Relaxed point defects in MgGeO3 (Cmcm)

Each is one defect in a periodic cell, named by the atoms that it adds and removes. Nearby atoms may have rearranged, and its site needn't be the most stable one. Unless it was free, the lattice is the bulk crystal's, which may come from another functional.

One O vacancy (Ge24Mg24O71), relaxed in r2SCAN:
119
Lattice="8.4284 0 -6.9308 8.4284 0 6.9308 0 -9.3411 20.7925" pbc="T T T"
O 8.428 -0.765 -5.2
Ge 5.626 -0.001 -3.455
Ge 11.231 -0.001 -3.455
O 7.033 -1.206 -3.051
O 9.824 -1.206 -3.051
O 4.208 -1.23 -0.406
O 7.025 -1.218 -0.416
O 9.832 -1.218 -0.416
O 12.649 -1.23 -0.406
Ge 5.609 -0.019 0.014
Ge 8.428 -0.008 0.01
Ge 11.248 -0.019 0.014
Mg 4.209 -2.246 1.716
Mg 12.648 -2.246 1.716
O 2.807 -0.767 1.739
O 5.621 -0.784 1.742
O 8.428 -0.759 1.735
O 11.236 -0.784 1.742
O 14.05 -0.767 1.739
Mg 7.03 -2.256 1.794
Mg 9.827 -2.256 1.794
O 8.428 -3.295 3.02
O 4.215 -1.225 3.885
O 7.016 -1.201 3.887
O 9.84 -1.201 3.887
O 12.642 -1.225 3.885
Mg 8.428 -2.411 5.132
O 4.221 -3.895 5.2
O 7.032 -3.865 5.221
O 9.825 -3.865 5.221
O 12.636 -3.895 5.2
Mg 2.816 -2.433 5.197
Mg 5.621 -2.428 5.184
Mg 11.236 -2.428 5.184
Mg 14.041 -2.433 5.197
O 8.428 -5.874 6.388
O 7.017 -1.225 6.515
O 9.84 -1.225 6.515
Ge 7.024 -4.645 6.927
Ge 9.832 -4.645 6.927
Ge 8.428 -0.031 6.913
O 2.809 -3.447 7.347
O 14.047 -3.447 7.347
O 5.61 -3.45 7.355
O 8.428 -3.452 7.371
O 11.247 -3.45 7.355
O 7.036 -5.45 8.642
O 9.821 -5.45 8.642
Mg 7.026 -2.23 8.678
Mg 9.83 -2.23 8.678
Mg 8.428 -6.915 8.785
O 2.762 -3.481 9.994
O 14.095 -3.481 9.994
O 5.605 -3.443 9.978
O 8.428 -3.442 9.983
O 11.252 -3.443 9.978
Ge 1.294 -4.707 10.418
Ge 4.177 -4.665 10.397
Ge 7.011 -4.663 10.386
Ge 9.846 -4.663 10.386
Ge 12.68 -4.665 10.397
Ge 15.562 -4.707 10.418
O 5.617 -5.887 10.794
O 8.428 -5.89 10.79
O 11.239 -5.887 10.794
Mg 7.02 -7.094 12.12
Mg 9.837 -7.094 12.12
O 7.022 -3.889 12.118
O 9.835 -3.889 12.118
Mg 8.428 -2.422 12.112
O 5.621 -5.886 13.427
O 8.428 -5.903 13.415
O 11.236 -5.886 13.427
O 2.805 -5.893 13.454
O 14.051 -5.893 13.454
Ge 4.221 -4.676 13.862
Ge 7.018 -4.662 13.852
Ge 9.839 -4.662 13.852
Ge 12.635 -4.676 13.862
O 7.034 -8.124 14.264
O 9.823 -8.124 14.264
O 8.428 -3.462 14.259
Mg 8.428 -6.934 15.309
Mg 2.819 -6.901 15.564
Mg 14.038 -6.901 15.564
O 7.055 -5.473 15.58
O 9.801 -5.473 15.58
O 4.228 -5.448 15.593
O 12.629 -5.448 15.593
Mg 5.637 -6.901 15.716
Mg 11.22 -6.901 15.716
O 1.406 -8.108 16.911
O 4.217 -8.119 16.921
O 7.029 -8.092 16.918
O 9.827 -8.092 16.918
O 12.64 -8.119 16.921
O 15.451 -8.108 16.911
Ge 8.428 -9.296 17.321
O 5.615 -5.923 17.75
O 11.242 -5.923 17.75
Mg 4.204 -7.092 19.018
Mg 12.653 -7.092 19.018
O 2.81 -8.559 19.061
O 5.602 -8.58 19.071
O 11.255 -8.58 19.071
O 14.047 -8.559 19.061
O 8.428 -8.533 19.068
Mg 6.968 -7.137 19.255
Mg 9.888 -7.137 19.255
Ge 2.811 -9.329 20.798
Ge 14.046 -9.329 20.798
O 4.218 -8.125 21.219
O 7.017 -8.114 21.207
O 9.84 -8.114 21.207
O 12.638 -8.125 21.219
Ge 5.614 -9.336 24.262
Ge 8.428 -9.334 24.257
Ge 11.243 -9.336 24.262
O 8.428 -8.564 25.983
